Relaxed structures: Fm-3m BaF2(110) on P-4m2 CdZnTe2(100) [zincblende (110)]

1 cell of BaF2(110) on 1 of CdZnTe2(100), with [1-10] along [010]; the film is strained by +3.7% and +1.8% in the plane and −2.5% along its normal. The learned potential PET-MAD placed the film on the substrate, for up to three pairs of terminations. DFT then relaxed up to 6 Å on each side of the interface, with the rest of the substrate held and the rest of the film rigid, and the same atoms of each slab alone.

The interface (9 Ba, 5 Cd, 18 F, 10 Te and 5 Zn atoms), relaxed in r2SCAN+rVV10:
47
Lattice="4.4305 0 0 0 6.3806 0 0 0 53.76" pbc="T T F"
Te 2.211 4.465 7.38
Cd 4.427 5.92 8.099
Te 4.428 1.747 9.745
Zn 2.213 3.23 9.686
Cd 0 0 11.949
Te 2.215 4.653 11.949
Te 0 1.727 14.165
Zn 2.215 3.19 14.165
Cd 0 0 16.38
Te 2.215 4.653 16.38
Te 0 1.727 18.595
Zn 2.215 3.19 18.595
Cd 0 0 20.81
Te 2.215 4.653 20.81
Te 0.003 1.734 23.019
Zn 2.218 3.199 23.035
Cd 0.005 0.022 25.23
Te 2.22 4.662 25.258
Zn 2.223 2.892 27.225
Te 0.008 1.606 27.523
F 2.224 3.619 29.119
Ba 0.009 5.125 29.507
F 2.224 6.336 29.785
Ba 2.225 1.888 31.453
F 0.01 3.478 31.487
F 0.009 0.371 31.581
F 2.226 0.307 33.63
F 2.225 3.534 33.615
Ba 0.01 5.108 33.645
F 0.012 0.345 35.758
Ba 2.226 1.917 35.758
F 0.009 3.49 35.757
F 2.224 0.299 37.88
F 2.227 3.535 37.881
Ba 0.011 5.108 37.881
F 0.012 0.345 40.004
Ba 2.226 1.917 40.004
F 0.009 3.49 40.003
Ba 0.009 5.108 42.115
F 2.225 0.301 42.151
F 2.226 3.533 42.152
F 0.012 0.343 44.254
F 0.01 3.494 44.256
Ba 2.224 1.918 44.357
Ba 0.009 5.106 46.238
F 2.227 0.148 46.317
F 2.227 3.679 46.331

The strained slab of Fm-3m BaF2(110) alone (9 Ba and 18 F atoms), relaxed in r2SCAN+rVV10:
27
Lattice="4.4305 0 0 0 6.3806 0 0 0 30.24" pbc="T T F"
F 2.233 0.141 6.685
F 2.235 3.67 6.668
Ba 0.017 5.1 6.761
Ba 2.23 1.915 8.643
F 0.018 0.344 8.747
F 0.017 3.492 8.747
F 2.232 0.304 10.854
F 2.233 3.536 10.853
Ba 0.014 5.11 10.888
F 0.019 0.346 13
Ba 2.233 1.919 13
F 0.016 3.491 12.999
F 2.231 0.3 15.122
F 2.234 3.537 15.123
Ba 0.018 5.109 15.123
F 0.019 0.346 17.246
Ba 2.233 1.919 17.245
F 0.016 3.491 17.245
F 2.232 0.302 19.393
F 2.233 3.534 19.393
Ba 0.016 5.109 19.357
F 0.019 0.344 21.496
F 0.017 3.495 21.497
Ba 2.231 1.919 21.599
Ba 0.016 5.108 23.48
F 2.234 0.149 23.558
F 2.235 3.681 23.572

The interface (9 Ba, 5 Cd, 18 F, 10 Te and 5 Zn atoms), relaxed in r2SCAN+rVV10:
47
Lattice="4.4305 0 0 0 6.3806 0 0 0 53.76" pbc="T T F"
Te 4.429 1.645 7.187
Zn 2.212 2.778 7.976
Cd 0.002 0.088 9.531
Te 2.215 4.718 9.701
Te 0 1.727 11.856
Zn 2.215 3.19 11.856
Cd 0 0 14.071
Te 2.215 4.653 14.071
Te 0 1.727 16.287
Zn 2.215 3.19 16.287
Cd 0 0 18.502
Te 2.215 4.653 18.502
Te 0 1.727 20.717
Zn 2.215 3.19 20.717
Te 2.216 4.692 22.899
Cd 0.001 0.044 22.974
Zn 2.216 3.274 25.117
Te 0.001 1.78 25.201
Cd 0.001 6.161 27.137
Te 2.216 4.595 27.361
F 0.001 0.419 29.351
Ba 2.216 1.963 29.697
F 0.001 3.208 29.933
Ba 0.001 5.125 31.633
F 2.216 0.325 31.68
F 2.216 3.598 31.748
F 0.001 0.393 33.801
Ba 2.216 1.965 33.831
F 0.001 3.543 33.815
F 2.215 0.348 35.941
F 2.218 3.584 35.942
Ba 0.001 5.157 35.942
F 0.003 0.394 38.065
Ba 2.216 1.966 38.065
F 4.43 3.538 38.064
F 2.215 0.348 40.187
F 2.218 3.584 40.188
Ba 0.001 5.157 40.188
F 0.001 0.391 42.336
Ba 2.215 1.966 42.299
F 0 3.54 42.335
F 2.216 0.352 44.44
F 2.218 3.582 44.438
Ba 4.43 5.157 44.541
Ba 2.215 1.965 46.422
F 0.003 0.538 46.514
F 0.002 3.387 46.501
